Relaxed crystal structures

Sr4V4O11 (R-3m), relaxed in r2SCAN:
{"group": "R-3m", "cell": {"a": 5.563, "c": 27.833}, "sites": [["Sr", "3a", 0, 0, 0], ["Sr", "6c", 0, 0, 0.2368], ["Sr", "3b", 0, 0, 0.5], ["V", "6c", 0, 0, 0.3856], ["V", "6c", 0, 0, 0.1245], ["O", "6c", 0, 0, 0.3241], ["O", "18h", 0.1664, 0.8336, 0.0788], ["O", "9d", 0.5, 0, 0.5]]}

MnVO4 (Cmcm), relaxed in r2SCAN:
{"group": "Cmcm", "cell": {"a": 5.601, "b": 8.526, "c": 5.849}, "sites": [["Mn", "4a", 0, 0, 0], ["V", "4c", 0, 0.3636, 0.25], ["O", "8f", 0, 0.2499, 0.026], ["O", "8g", 0.2269, 0.9824, 0.25]]}
